Relaxed surfaces of GeI2CaSr2 (C2/m)

Miller indices refer to the conventional cell with roughly a = 8.1 Å, b = 13.9 Å, c = 8.2 Å, beta = 108.6°. A slab's termination, or an adsorbate's site, needn't be the most stable one. Unless it was free, the lattice is the bulk crystal's, which may come from another functional.

A (001) slab (8 Ca, 8 Ge, 16 I and 16 Sr atoms), relaxed in r2SCAN+rVV10:
48
Lattice="8.0392 0 0 -0.0948 13.9787 0 0 0 30.7698" pbc="T T F"
I 0.791 12.75 7.802
I 1.172 8.406 7.917
I 0.182 3.346 7.951
Sr 7.207 10.503 9.748
Sr 7.617 6.113 9.784
Ca 7.698 0.835 9.922
Sr 3.296 13.019 9.947
Sr 2.892 3.49 9.952
Ca 3.304 7.936 10.182
Ge 5.939 8.158 11.392
Ge 5.993 12.844 11.406
I 5.981 3.538 11.549
Ge 1.989 1.141 11.636
Ge 2.002 5.831 11.652
I 1.916 10.515 11.745
Ca 4.55 6.102 12.983
Sr 4.963 10.508 13.101
Ca 0.37 13.118 13.05
Sr 4.61 0.93 13.158
Sr 0.412 7.9 13.213
Sr 0.881 3.476 13.264
I 3.335 8.17 15.349
I 7.343 1.112 15.421
I 3.601 3.584 15.399
I 7.077 5.697 15.371
I 7.487 10.601 15.377
I 3.096 12.659 15.393
Sr 1.757 5.805 17.506
Sr 2.227 1.382 17.557
Sr 6.068 8.351 17.612
Ca 2.174 10.142 17.72
Sr 5.62 12.752 17.669
Ca 6.127 3.179 17.787
I 0.628 12.745 19.025
Ge 0.636 3.45 19.118
Ge 0.65 8.141 19.134
I 4.697 5.743 19.221
Ge 4.739 1.123 19.378
Ge 4.59 10.416 19.364
Ca 7.373 1.345 20.588
Sr 7.786 5.792 20.817
Ca 2.98 8.446 20.848
Sr 7.287 10.241 20.823
Sr 3.06 3.169 20.986
Sr 3.376 12.757 21.022
I 2.456 5.935 22.819
I 1.466 0.876 22.852
I 1.753 10.51 22.968

A (001) slab with CO added as an adsorbate (1 C, 8 Ca, 8 Ge, 16 I, 1 O and 16 Sr atoms), relaxed in r2SCAN+rVV10 with the first 27 atoms held:
50
Lattice="8.0392 0 0 -0.0948 13.9787 0 0 0 30.7698" pbc="T T F"
I 0.791 12.75 6.552
I 0.182 3.346 6.701
I 1.172 8.406 6.667
Sr 7.617 6.113 8.534
Sr 7.207 10.503 8.498
Ca 7.698 0.835 8.672
Sr 2.892 3.49 8.702
Sr 3.296 13.019 8.697
Ca 3.304 7.936 8.932
Ge 5.939 8.158 10.142
Ge 5.993 12.844 10.156
I 5.981 3.538 10.299
Ge 1.989 1.141 10.386
Ge 2.002 5.831 10.402
I 1.916 10.515 10.495
Ca 4.55 6.102 11.733
Ca 0.37 13.118 11.8
Sr 4.61 0.93 11.908
Sr 4.963 10.508 11.851
Sr 0.881 3.476 12.014
Sr 0.412 7.9 11.963
I 3.601 3.584 14.149
I 7.077 5.697 14.121
I 3.335 8.17 14.099
I 7.487 10.601 14.127
I 3.096 12.659 14.143
I 7.343 1.112 14.171
Sr 2.266 1.403 16.342
Sr 1.701 5.819 16.269
Sr 6.058 8.384 16.355
Sr 5.634 12.761 16.433
Ca 6.189 3.166 16.485
Ca 2.153 10.108 16.485
I 4.653 5.764 17.779
I 0.672 12.716 17.754
Ge 0.64 3.43 17.904
Ge 0.608 8.121 17.903
Ge 4.572 10.444 18.121
Ge 4.816 1.181 18.172
Ca 7.511 1.239 19.369
Sr 7.659 5.704 19.622
Ca 2.944 8.438 19.601
Sr 7.27 10.221 19.59
Sr 3.196 3.274 19.809
Sr 3.391 12.773 19.817
C 6.235 3.077 20.088
O 5.657 4.057 20.472
I 1.644 0.935 21.643
I 2.328 5.989 21.574
I 1.737 10.537 21.712

A (001) slab with CO added as an adsorbate (1 C, 8 Ca, 8 Ge, 16 I, 1 O and 16 Sr atoms), relaxed in r2SCAN+rVV10 with the first 27 atoms held:
50
Lattice="8.0392 0 0 -0.0948 13.9787 0 0 0 30.7698" pbc="T T F"
I 0.791 12.75 6.552
I 0.182 3.346 6.701
I 1.172 8.406 6.667
Sr 7.617 6.113 8.534
Sr 7.207 10.503 8.498
Ca 7.698 0.835 8.672
Sr 2.892 3.49 8.702
Sr 3.296 13.019 8.697
Ca 3.304 7.936 8.932
Ge 5.939 8.158 10.142
Ge 5.993 12.844 10.156
I 5.981 3.538 10.299
Ge 1.989 1.141 10.386
Ge 2.002 5.831 10.402
I 1.916 10.515 10.495
Ca 4.55 6.102 11.733
Ca 0.37 13.118 11.8
Sr 4.61 0.93 11.908
Sr 4.963 10.508 11.851
Sr 0.881 3.476 12.014
Sr 0.412 7.9 11.963
I 3.601 3.584 14.149
I 7.077 5.697 14.121
I 3.335 8.17 14.099
I 7.487 10.601 14.127
I 3.096 12.659 14.143
I 7.343 1.112 14.171
Sr 2.293 1.416 16.336
Sr 1.743 5.845 16.316
Sr 5.585 12.726 16.341
Sr 6.057 8.367 16.41
Ca 2.13 10.128 16.437
Ca 6.226 3.127 16.607
I 0.646 12.759 17.515
Ge 0.703 3.441 17.932
Ge 0.608 8.201 17.939
I 4.738 5.694 17.962
Ge 4.54 10.464 18.088
Ge 4.824 1.027 18.229
Ca 7.49 1.236 19.429
Sr 7.813 5.818 19.618
Ca 2.93 8.512 19.639
Sr 7.194 10.489 19.618
Sr 3.129 3.184 19.797
Sr 3.129 12.724 19.788
C 5.588 13.088 19.879
O 6.777 13.068 20.171
I 2.515 5.966 21.58
I 1.62 1.012 21.725
I 1.673 10.475 21.783

A (001) slab with CO added as an adsorbate (1 C, 8 Ca, 8 Ge, 16 I, 1 O and 16 Sr atoms), relaxed in r2SCAN+rVV10 with the first 27 atoms held:
50
Lattice="8.0392 0 0 -0.0948 13.9787 0 0 0 30.7698" pbc="T T F"
I 0.791 12.75 6.552
I 0.182 3.346 6.701
I 1.172 8.406 6.667
Sr 7.617 6.113 8.534
Sr 7.207 10.503 8.498
Ca 7.698 0.835 8.672
Sr 2.892 3.49 8.702
Sr 3.296 13.019 8.697
Ca 3.304 7.936 8.932
Ge 5.939 8.158 10.142
Ge 5.993 12.844 10.156
I 5.981 3.538 10.299
Ge 1.989 1.141 10.386
Ge 2.002 5.831 10.402
I 1.916 10.515 10.495
Ca 4.55 6.102 11.733
Ca 0.37 13.118 11.8
Sr 4.61 0.93 11.908
Sr 4.963 10.508 11.851
Sr 0.881 3.476 12.014
Sr 0.412 7.9 11.963
I 3.601 3.584 14.149
I 7.077 5.697 14.121
I 3.335 8.17 14.099
I 7.487 10.601 14.127
I 3.096 12.659 14.143
I 7.343 1.112 14.171
Sr 2.177 1.374 16.274
Sr 1.815 5.831 16.289
Sr 6.073 8.346 16.395
Sr 5.624 12.666 16.353
Ca 6.253 3.29 16.459
Ca 2.167 10.183 16.496
I 0.563 12.827 17.817
Ge 4.725 1.117 17.93
Ge 0.709 3.461 17.899
Ge 0.665 8.162 17.895
I 4.758 5.717 18.007
Ge 4.61 10.429 18.103
Ca 7.345 1.552 19.555
Sr 7.856 5.821 19.609
Ca 2.992 8.497 19.618
Sr 7.294 10.278 19.589
Sr 3.357 12.796 19.8
Sr 3.217 3.189 19.882
C 4.857 0.938 19.976
O 5.342 1.939 20.634
I 1.474 0.933 21.642
I 2.508 5.988 21.593
I 1.748 10.51 21.735

A (001) slab with CO added as an adsorbate (1 C, 8 Ca, 8 Ge, 16 I, 1 O and 16 Sr atoms), relaxed in r2SCAN+rVV10 with the first 27 atoms held:
50
Lattice="8.0392 0 0 -0.0948 13.9787 0 0 0 30.7698" pbc="T T F"
I 0.791 12.75 6.552
I 0.182 3.346 6.701
I 1.172 8.406 6.667
Sr 7.617 6.113 8.534
Sr 7.207 10.503 8.498
Ca 7.698 0.835 8.672
Sr 2.892 3.49 8.702
Sr 3.296 13.019 8.697
Ca 3.304 7.936 8.932
Ge 5.939 8.158 10.142
Ge 5.993 12.844 10.156
I 5.981 3.538 10.299
Ge 1.989 1.141 10.386
Ge 2.002 5.831 10.402
I 1.916 10.515 10.495
Ca 4.55 6.102 11.733
Ca 0.37 13.118 11.8
Sr 4.61 0.93 11.908
Sr 4.963 10.508 11.851
Sr 0.881 3.476 12.014
Sr 0.412 7.9 11.963
I 3.601 3.584 14.149
I 7.077 5.697 14.121
I 3.335 8.17 14.099
I 7.487 10.601 14.127
I 3.096 12.659 14.143
I 7.343 1.112 14.171
Sr 1.744 5.828 16.291
Sr 6.058 8.305 16.306
Sr 2.27 1.387 16.35
Ca 2.064 10.088 16.407
Sr 5.695 12.836 16.363
Ca 6.145 3.175 16.586
I 0.729 12.744 17.803
Ge 0.658 3.457 17.887
Ge 0.563 8.169 17.888
Ge 4.536 10.368 17.948
I 4.687 5.755 17.992
Ge 4.792 1.084 18.168
Ca 7.436 1.343 19.379
Sr 7.761 5.808 19.593
Sr 7.286 10.363 19.627
Ca 2.928 8.434 19.674
Sr 3.085 3.174 19.763
C 4.567 10.121 19.993
Sr 3.544 12.743 19.995
O 5.171 10.998 20.713
I 1.543 0.912 21.64
I 2.386 5.891 21.6
I 1.604 10.564 21.765
